Relaxed structures from a DFT study of an As vacancy near the interface of Al2O3 on cation-terminated In0.5Ga0.5As(001)

They can include metastable forms and reference structures, such as a clean host or a free molecule. Learned potentials proposed many of the starting structures, and made any amorphous part.

A periodic cell (Al116As95Ga56H4In56O196, charge +3), relaxed in HSE06:
523
Lattice="11.849 11.7451 0 -11.849 11.7451 0 0.4268 0.5867 31.418" pbc="T T T"
In -5.333 5.606 0.003
In -11.371 11.857 0.03
In 0.489 11.86 0.024
Ga -2.75 3.131 0.082
O -4.004 10.572 0.11
O 7.863 10.591 0.101
Ga -2.735 14.894 0.059
Ga 2.656 3.309 0.197
Ga 2.663 15.05 0.205
In -0.397 18.362 0.249
In -0.408 6.598 0.258
In -5.723 11.786 0.431
In 6.144 11.807 0.435
Ga -8.923 9.175 0.829
Ga 2.924 9.175 0.83
Ga -2.885 9.266 0.798
Ga 8.978 9.287 0.792
As 4.393 4.763 1.501
As 4.4 16.478 1.512
As -4.199 13.547 1.614
As -1.574 16.472 1.644
As -1.581 4.718 1.656
As -4.292 7.441 1.731
As 7.53 7.487 1.708
As 7.655 13.546 1.65
As 1.557 7.475 1.821
As -10.165 13.417 1.805
As 1.704 13.392 1.804
As 1.564 19.221 1.819
As -1.303 10.772 1.857
As 10.553 10.783 1.858
As -7.407 10.63 2.016
As 4.436 10.637 1.998
In -5.904 15.01 2.991
In 0.052 3.218 3.098
In 0.097 14.981 3.052
In 5.943 15.005 3.059
Ga -2.948 6.064 3.248
Ga 3.12 6.095 3.184
In -5.833 8.922 3.235
Ga -2.836 12.124 3.156
Ga 9.03 12.11 3.209
Ga 3.129 17.831 3.168
Ga -2.925 17.892 3.182
In 6.014 8.978 3.258
In 0.085 9.119 3.29
In 0.098 20.877 3.277
Ga -8.858 12.097 3.368
Ga 3.025 12.094 3.394
As 1.692 4.638 4.619
As -4.16 10.517 4.617
As 7.645 10.541 4.615
As 1.71 16.374 4.616
As -4.36 16.452 4.615
As -1.527 1.845 4.701
As -4.312 4.612 4.687
As -7.489 7.593 4.73
As -1.534 7.582 4.673
As 4.348 7.618 4.722
As 4.485 13.547 4.71
As -7.396 13.616 4.688
As -1.5 13.556 4.68
As -1.524 19.343 4.668
As -10.153 10.547 4.791
As 1.685 10.541 4.783
In -6.121 11.69 5.812
Ga -2.588 15.362 5.812
In 0.034 0.309 6.137
In -5.862 6.109 6.147
In 0.099 6.118 6.109
Ga 8.984 9.106 6.122
In 6.057 11.997 6.122
Ga 3.077 14.975 6.147
In 0.156 17.909 6.075
Ga -2.912 3.219 6.191
Ga 2.987 3.219 6.176
In 6.004 6.21 6.165
Ga -2.894 9.013 6.167
Ga -8.83 9.052 6.219
Ga 3.045 9.099 6.235
In 0.105 12.079 6.176
As 1.647 1.751 7.631
As -1.506 4.686 7.618
As 4.358 4.741 7.587
As -4.255 7.574 7.627
As 1.651 7.602 7.627
As 7.595 7.67 7.616
As -1.516 10.548 7.594
As 4.445 10.57 7.636
As 10.324 10.563 7.616
As 1.728 13.495 7.628
As 7.603 13.465 7.646
As 4.408 16.42 7.648
As -1.47 16.469 7.641
As -7.435 10.524 7.697
As 1.663 19.339 7.666
In 0.055 3.216 9.121
Ga -2.856 6.13 9.107
Ga 3.004 6.181 9.129
In -5.828 9.009 9.116
In 0.079 9.056 9.12
In 5.998 9.105 9.133
Ga -8.859 12.032 9.089
Ga 3.075 12.016 9.116
Ga 8.971 12.012 9.116
In 0.128 14.932 9.081
In 6.013 14.946 9.105
Ga 3.048 17.869 9.11
Ga -2.877 17.97 9.056
In 0.046 20.835 9.089
In -6.165 15.266 9.408
Ga -2.552 11.628 9.491
As -4.177 16.436 10.545
As -4.234 4.684 10.563
As 1.658 4.695 10.573
As -1.501 7.583 10.594
As 4.426 7.588 10.58
As -10.2 10.55 10.554
As 7.613 10.545 10.587
As 1.667 10.55 10.553
As -7.471 13.43 10.621
As -1.478 13.49 10.6
As 4.417 13.495 10.58
As 10.341 13.471 10.589
As 1.652 16.442 10.574
As -1.507 19.346 10.583
As 4.416 19.314 10.59
As -4.275 10.44 10.678
Ga -2.862 3.231 12.038
Ga 3.009 9.046 12.005
Ga 8.958 9.055 12.048
In 6.05 12.057 12.045
Ga 3.034 14.974 12.015
Ga 3.001 20.789 11.987
Ga 2.996 3.241 12.058
In 0.099 6.143 12.115
In 6.047 6.164 12.097
Ga -2.862 8.963 12.134
In -5.787 12.049 12.105
In 0.127 11.98 12.123
In 11.925 12.005 12.082
Ga -2.87 14.956 12.087
In 0.091 17.9 12.093
In 6.048 17.875 12.088
As -7.458 10.506 13.378
As 4.401 10.521 13.371
As 1.638 1.807 13.511
As 4.424 4.663 13.497
As -1.52 10.486 13.524
As 10.318 10.495 13.508
As -4.224 13.552 13.544
As 1.66 13.573 13.509
As 7.624 13.559 13.505
As 4.412 16.405 13.498
As -1.487 4.649 13.559
As -4.213 7.546 13.629
As 1.669 7.647 13.567
As -1.483 16.4 13.552
As -4.19 19.333 13.585
As 1.661 19.394 13.558
Ga -8.775 12.021 14.789
Ga 3.083 12.022 14.787
In -5.863 9.141 14.917
In 5.987 9.148 14.903
Ga -2.843 12.025 14.942
Ga 8.988 12.043 14.913
Ga 3.059 6.131 14.965
In 5.972 14.949 15.018
In -5.888 14.962 15.046
Ga 3.054 17.871 14.956
In 0.078 3.234 15.125
Ga -2.817 6.049 15.117
In -0.024 8.997 15.097
In 0.084 14.976 15.122
Ga -2.826 17.817 15.096
In -0.039 20.754 15.075
As -10.255 10.713 16.232
As 1.603 10.715 16.235
As -4.402 10.768 16.326
As 7.449 10.772 16.315
As 4.523 13.228 16.348
As 4.511 7.576 16.389
As -7.328 13.221 16.352
As 4.502 19.316 16.392
As 1.769 4.71 16.503
As -1.467 13.349 16.507
As 10.372 13.346 16.5
As -4.204 16.298 16.544
As 7.636 16.286 16.549
As 1.762 16.46 16.503
As -1.448 7.444 16.698
As -1.45 19.196 16.685
Ga 2.91 9.065 17.427
Ga 2.903 20.808 17.425
Ga -3.083 9.114 17.514
Ga 8.763 9.121 17.506
Ga 3.083 14.661 17.649
Ga -8.767 14.658 17.652
In -5.429 6.455 17.815
In 6.421 6.459 17.816
In 0.418 0.512 18.034
In 0.43 12.251 18.04
Ga -2.973 14.569 18.028
Ga 8.873 14.567 18.026
O 1.537 8.016 18.161
O 1.531 19.761 18.162
In 0.517 6.202 18.331
In -5.748 12.144 18.319
In 6.099 12.143 18.31
In 0.509 17.949 18.331
O -4.466 8.172 18.395
O 7.386 8.174 18.394
O 1.628 2.135 18.591
O 1.628 13.883 18.591
O -3.987 13.242 18.938
O 7.858 13.238 18.937
H -2.202 3.722 19.028
O -7.495 15.087 18.95
O 4.351 15.089 18.951
H -2.204 15.477 19.026
O -9.007 10.026 19.093
O 2.844 10.027 19.095
O -3.078 10.167 19.123
O 8.772 10.17 19.119
O 3.39 6.027 19.518
O 3.39 17.774 19.518
Al 1.379 8.995 19.602
O -7.49 12.457 19.6
O 4.36 12.458 19.6
Al 1.378 20.741 19.602
O -6.089 10.276 19.673
O 5.76 10.275 19.672
O 0.749 4.633 19.769
Al 4.596 4.844 19.802
Al -4.604 9.306 19.769
Al 7.247 9.308 19.767
O -0.316 9.351 19.846
O 0.748 16.379 19.769
Al 4.595 16.59 19.803
O -5.765 17.585 19.79
O 6.083 17.585 19.792
O -0.316 21.097 19.847
O -0.181 11.778 19.948
O 11.667 11.779 19.944
Al 1.18 2.967 20.083
Al -1.633 10.648 20.139
Al 10.215 10.649 20.136
Al 1.18 14.714 20.084
Al -7.783 10.8 20.153
Al 4.069 10.801 20.153
O -0.027 6.966 20.465
O -0.031 18.711 20.463
Al -7.442 14.001 20.589
Al 4.407 14.001 20.588
O -0.355 2.51 20.818
Al -3.804 13.227 20.765
Al 8.043 13.227 20.763
O -0.355 14.255 20.819
O -5.542 13.957 20.903
O 6.306 13.958 20.903
Al 3.128 6.819 21.003
O 2.301 8.327 20.95
Al 3.129 18.564 21.004
O 2.3 20.072 20.951
O 2.633 2.941 21.092
O -2.245 12.239 21.121
O 9.603 12.239 21.12
O 2.632 14.687 21.093
O -4.626 8.216 21.196
O 7.223 8.216 21.194
Al 0.491 5.522 21.254
Al -0.808 8.347 21.338
Al 0.49 17.269 21.254
Al -0.81 20.093 21.338
Al -5.618 6.718 21.363
Al 6.231 6.718 21.362
O -2.229 9.537 21.407
O -7.062 15.772 21.381
O 4.786 15.774 21.382
O -2.231 21.283 21.404
O -3.247 14.849 21.499
O 8.601 14.849 21.498
Al -0.398 12.602 21.64
Al 11.451 12.601 21.638
O -8.625 10.627 21.797
O 3.225 10.628 21.797
Al -1.521 3.292 21.941
O -4.47 11.937 21.93
O 7.378 11.938 21.929
Al -1.52 15.038 21.942
Al -5.104 15.438 21.913
Al 6.745 15.438 21.913
O 2.154 5.668 21.995
O 4.585 6.931 21.984
O 2.153 17.414 21.995
O 4.585 18.678 21.985
O -0.856 4.914 22.234
O -7.507 12.942 22.172
O 4.342 12.943 22.172
O -0.856 16.66 22.235
Al 3.101 4.089 22.44
O -10.567 12.676 22.383
O 1.282 12.676 22.384
Al 3.101 15.835 22.44
O -4.883 17.187 22.352
O 6.967 17.188 22.354
O -1.918 7.394 22.466
Al -3.32 8.554 22.494
O 0.375 9.052 22.521
Al 2.192 9.256 22.468
O -1.918 19.14 22.466
Al -3.321 20.3 22.492
O 0.374 20.797 22.521
Al 2.191 21.001 22.469
Al -5.829 12.841 22.617
Al 6.02 12.843 22.616
Al -2.834 11.496 22.811
Al 9.014 11.498 22.81
Al -8.945 12.113 22.816
Al 2.905 12.113 22.816
O -0.951 11.44 23.023
O 10.898 11.44 23.021
O -0.805 2.317 23.241
O -0.806 14.061 23.242
O -5.287 14.444 23.36
O 6.561 14.446 23.36
Al -1.533 6.037 23.49
Al -1.533 17.784 23.49
O 1.639 3.752 23.606
O 2.919 8.104 23.626
O 1.639 15.498 23.607
O 2.919 19.849 23.628
O 4.19 4.762 23.694
O -3.265 9.963 23.663
O 8.584 9.964 23.661
O 4.19 16.509 23.695
Al 1.075 2.066 23.785
Al 3.842 6.566 23.798
O -4.215 7.69 23.831
O 7.633 7.691 23.829
Al -0.006 10.224 23.809
Al 1.076 13.811 23.786
Al 3.842 18.312 23.799
Al -0.007 21.97 23.808
Al -4.528 5.988 24.037
O -2.974 12.911 23.958
O 8.874 12.913 23.956
Al -4.53 17.734 24.036
O 1.826 10.332 24.058
O 1.826 22.078 24.058
O -2.86 5.182 24.239
O -2.861 16.927 24.238
O -0.06 6.365 24.436
O -5.643 12.214 24.383
O 6.205 12.215 24.382
O -9.02 13.035 24.355
O 2.829 13.036 24.355
O -0.059 18.111 24.436
Al -4.479 13.525 24.602
Al 7.37 13.526 24.601
Al 1.22 5.115 24.722
O 5.308 6.809 24.74
Al 1.221 16.861 24.723
O 5.307 18.554 24.744
Al -1.503 13.431 24.9
Al 10.346 13.431 24.898
Al -3.641 8.943 25.092
Al 8.208 8.944 25.09
Al 2.436 8.981 25.085
Al 2.436 20.727 25.087
O 0.273 1.471 25.231
O -0.79 9.559 25.233
O 0.273 13.215 25.232
Al -6.779 16.423 25.238
Al 5.071 16.426 25.24
O -5.015 16.537 25.241
O 6.835 16.538 25.243
O -0.79 21.305 25.232
O 2.667 5.944 25.25
O 2.668 17.689 25.252
O -5.462 9.552 25.404
O 6.387 9.554 25.399
O -2.343 7.568 25.546
O -2.342 19.314 25.543
Al -3.281 4.146 25.708
Al -0.412 7.775 25.695
Al -3.281 15.891 25.706
Al -0.411 19.521 25.695
O -1.583 3.363 25.78
O -1.583 15.108 25.78
Al -6.421 8.163 25.893
Al 5.427 8.165 25.889
Al -5.739 11.235 25.858
Al 6.109 11.235 25.857
Al -8.127 13.227 25.876
Al 3.724 13.227 25.876
O -7.201 14.794 25.965
O 4.648 14.796 25.965
O -3.985 14.27 26.067
O 7.864 14.27 26.067
O 1.281 8.318 26.204
O 3.76 8.769 26.206
O 1.281 20.064 26.207
O 3.761 20.515 26.208
O 1.063 4.321 26.306
O -2.065 12.252 26.282
O 9.785 12.251 26.277
O 1.063 16.066 26.307
O -7.237 11.834 26.547
O 4.611 11.833 26.546
O -3.219 9.701 26.689
O 8.629 9.702 26.686
Al -1.528 10.509 26.688
Al 10.32 10.511 26.687
Al 0.766 1.063 26.835
Al 0.768 12.808 26.835
O 4.561 5.373 26.908
O 4.563 17.119 26.912
Al 2.648 5.119 27.009
O -0.679 6.579 27.046
Al -2.441 6.655 27.046
Al 2.649 16.864 27.011
O -0.68 18.324 27.044
Al -2.442 18.403 27.043
Al -0.4 3.676 27.079
O -5.249 7.481 27.088
O 6.599 7.483 27.084
O 0.275 11.191 27.055
O -9.427 13.247 27.117
O 2.423 13.247 27.116
Al -0.399 15.421 27.079
O 0.276 22.935 27.053
O -4.873 12.06 27.213
O 6.977 12.059 27.211
O -3.095 16.793 27.249
O -3.094 5.045 27.253
Al -3.359 13.029 27.362
Al 8.491 13.026 27.359
Al 2.63 8.107 27.581
Al 2.632 19.853 27.584
Al -6.971 15.429 27.726
Al 4.88 15.427 27.727
O -0.262 2.087 27.874
O -0.262 13.831 27.874
O 1.954 6.465 27.979
Al -4.176 8.834 28.027
Al 7.669 8.837 28.023
O 1.955 18.211 27.98
Al 5.624 6.342 28.118
Al 5.626 18.085 28.123
O 3.126 3.827 28.206
O -0.992 9.461 28.206
O 3.127 15.571 28.207
O -0.992 21.207 28.204
Al -6.417 12.148 28.338
Al 5.434 12.142 28.34
Al 0.294 6.215 28.433
O 4.195 7.58 28.395
Al 0.294 17.96 28.43
O 4.197 19.327 28.399
O -2.951 7.462 28.462
O -5.726 9.71 28.473
O 6.115 9.714 28.464
O -6.915 13.868 28.477
O 4.935 13.864 28.474
O -3.011 14.42 28.538
O 8.844 14.415 28.538
O -5.554 16.37 28.47
O 6.297 16.366 28.472
O -2.954 19.21 28.459
Al 0.391 10.43 28.605
Al 0.389 22.178 28.605
O -0.079 4.508 28.677
O 1.987 9.543 28.673
Al -8.746 13.72 28.742
Al 3.106 13.717 28.741
Al -3.814 15.969 28.703
Al 8.039 15.964 28.709
O -0.076 16.253 28.677
O 1.986 21.289 28.678
O -2.609 12.063 28.828
O 9.244 12.057 28.818
O -8.111 11.924 29.137
O 3.737 11.921 29.138
Al -1.285 13.172 29.208
Al 10.558 13.177 29.207
Al -1.819 8.474 29.443
Al -6.624 8.57 29.425
Al 5.221 8.573 29.419
Al -1.823 20.223 29.44
O -3.362 9.501 29.514
O 8.48 9.502 29.512
O -0.373 7.189 29.674
Al -8.795 10.49 29.74
Al 3.053 10.486 29.738
Al 8.064 11.153 29.749
O -0.085 11.787 29.71
O -0.376 18.933 29.671
O -0.083 23.535 29.707
O -5.661 7.104 29.758
O 6.188 7.11 29.751
Al -3.788 11.149 29.751
O -5.327 12.049 29.823
O 6.524 12.049 29.825
O 1.753 2.151 29.926
O 1.752 13.891 29.919
Al 0.645 3.539 30
Al 0.655 15.286 29.996
O -3.527 4.741 30.44
O -3.523 16.496 30.433
O -0.95 2.688 30.563
O -7.645 9.396 30.574
O 4.198 9.389 30.571
O -0.946 14.436 30.56
H -7.677 15.021 30.686
H 4.168 15.009 30.684
O 1.483 4.648 31.069
O 1.489 16.387 31.073
O -1.378 8.788 31.18
O -9.681 10.796 31.232
O 2.158 10.786 31.227
O -1.375 20.54 31.173
In -4.891 17.963 31.413
